Relaxed crystal structures

Ti3CO (C2/c), relaxed in r2SCAN:
{"group": "C2/c", "cell": {"a": 9.962, "b": 9.037, "c": 5.234, "beta": 97.92}, "sites": [["Ti", "8f", 0.1223, 0.2462, 0.1044], ["Ti", "8f", 0.1267, 0.421, 0.6485], ["Ti", "8f", 0.137, 0.0803, 0.6245], ["C", "8f", 0.2475, 0.4149, 0.009], ["O", "4e", 0, 0.0764, 0.25], ["O", "4e", 0, 0.7538, 0.25]]}

LaTi2Ir2 (I4/mmm), relaxed in r2SCAN:
{"group": "I4/mmm", "cell": {"a": 4.302, "c": 10.825}, "sites": [["La", "2a", 0, 0, 0], ["Ti", "4d", 0, 0.5, 0.25], ["Ir", "4e", 0, 0, 0.376]]}

Ti2NbPd (P4/mmm), relaxed in r2SCAN:
{"group": "P4/mmm", "cell": {"a": 3.19, "c": 6.442}, "sites": [["Ti", "2g", 0, 0, 0.2513], ["Nb", "1c", 0.5, 0.5, 0], ["Pd", "1d", 0.5, 0.5, 0.5]]}

Ti5ON4 (Immm), relaxed in r2SCAN:
{"group": "Immm", "cell": {"a": 2.994, "b": 4.236, "c": 15.031}, "sites": [["Ti", "2a", 0, 0, 0], ["Ti", "4i", 0, 0, 0.1991], ["Ti", "4i", 0, 0, 0.3939], ["O", "2d", 0.5, 0, 0.5], ["N", "4j", 0.5, 0, 0.0992], ["N", "4j", 0.5, 0, 0.2994]]}

LaTi2Pd2 (C2/m), relaxed in r2SCAN:
{"group": "C2/m", "cell": {"a": 12.149, "b": 4.114, "c": 4.373, "beta": 106.4}, "sites": [["La", "2a", 0, 0, 0], ["Ti", "4i", 0.2494, 0, 0.7668], ["Pd", "4i", 0.383, 0, 0.3981]]}

LaTi2Rh2 (I4/mmm), relaxed in r2SCAN:
{"group": "I4/mmm", "cell": {"a": 4.302, "c": 10.768}, "sites": [["La", "2a", 0, 0, 0], ["Ti", "4d", 0, 0.5, 0.25], ["Rh", "4e", 0, 0, 0.3727]]}

Ti2NbPd (Fm-3m), relaxed in r2SCAN:
{"group": "Fm-3m", "cell": {"a": 6.349}, "sites": [["Pd", "4a", 0, 0, 0], ["Nb", "4b", 0.5, 0.5, 0.5], ["Ti", "8c", 0.25, 0.25, 0.25]]}
